Relaxed crystal structures

Sr4Fe4O11 (I4/mmm), relaxed in r2SCAN+U:
{"group": "I4/mmm", "cell": {"a": 7.756, "c": 7.718}, "sites": [["Sr", "8h", 0.2558, 0.2558, 0], ["Fe", "4e", 0, 0, 0.2551], ["Fe", "4d", 0, 0.5, 0.25], ["O", "2b", 0, 0, 0.5], ["O", "4c", 0, 0.5, 0], ["O", "16n", 0, 0.2379, 0.2295]]}

Sr4Fe4O11 (I4/mmm), relaxed in r2SCAN+U:
{"group": "I4/mmm", "cell": {"a": 5.485, "c": 15.541}, "sites": [["Sr", "4c", 0, 0.5, 0], ["Sr", "4d", 0, 0.5, 0.25], ["Fe", "4e", 0, 0, 0.1336], ["Fe", "4e", 0, 0, 0.3792], ["O", "4e", 0, 0, 0.2566], ["O", "2b", 0, 0, 0.5], ["O", "16m", 0.2375, 0.2375, 0.1176]]}

Sr4Fe4O11 (P4/mmm), relaxed in r2SCAN+U:
{"group": "P4/mmm", "cell": {"a": 5.485, "c": 7.75}, "sites": [["Sr", "2f", 0, 0.5, 0], ["Sr", "2e", 0, 0.5, 0.5], ["Fe", "2g", 0, 0, 0.2598], ["Fe", "2h", 0.5, 0.5, 0.2447], ["O", "1b", 0, 0, 0.5], ["O", "1c", 0.5, 0.5, 0], ["O", "1d", 0.5, 0.5, 0.5], ["O", "8r", 0.238, 0.238, 0.2339]]}

Sr3FeO5 (P-1), relaxed in r2SCAN+U:
{"group": "P-1", "cell": {"a": 6.795, "b": 7.468, "c": 12.3, "alpha": 80.93, "beta": 74.76, "gamma": 63.34}, "sites": [["Sr", "2i", 0.0178, 0.1638, 0.1605], ["Sr", "2i", 0.0825, 0.5875, 0.5925], ["Sr", "2i", 0.1158, 0.6369, 0.1211], ["Sr", "2i", 0.3768, 0.8429, 0.3857], ["Sr", "2i", 0.4134, 0.9068, 0.9119], ["Sr", "2i", 0.4789, 0.338, 0.3359], ["Fe", "2i", 0.1309, 0.1199, 0.6216], ["Fe", "2i", 0.3792, 0.3703, 0.8718], ["O", "1a", 0, 0, 0], ["O", "1h", 0.5, 0.5, 0.5], ["O", "2i", 0.1248, 0.655, 0.3607], ["O", "2i", 0.1354, 0.8884, 0.5983], ["O", "2i", 0.219, 0.0532, 0.7522], ["O", "2i", 0.2228, 0.2839, 0.99], ["O", "2i", 0.236, 0.2919, 0.2346], ["O", "2i", 0.2786, 0.1904, 0.4925], ["O", "2i", 0.3026, 0.4456, 0.7389], ["O", "2i", 0.3506, 0.603, 0.9087], ["O", "2i", 0.3673, 0.8551, 0.1543]]}
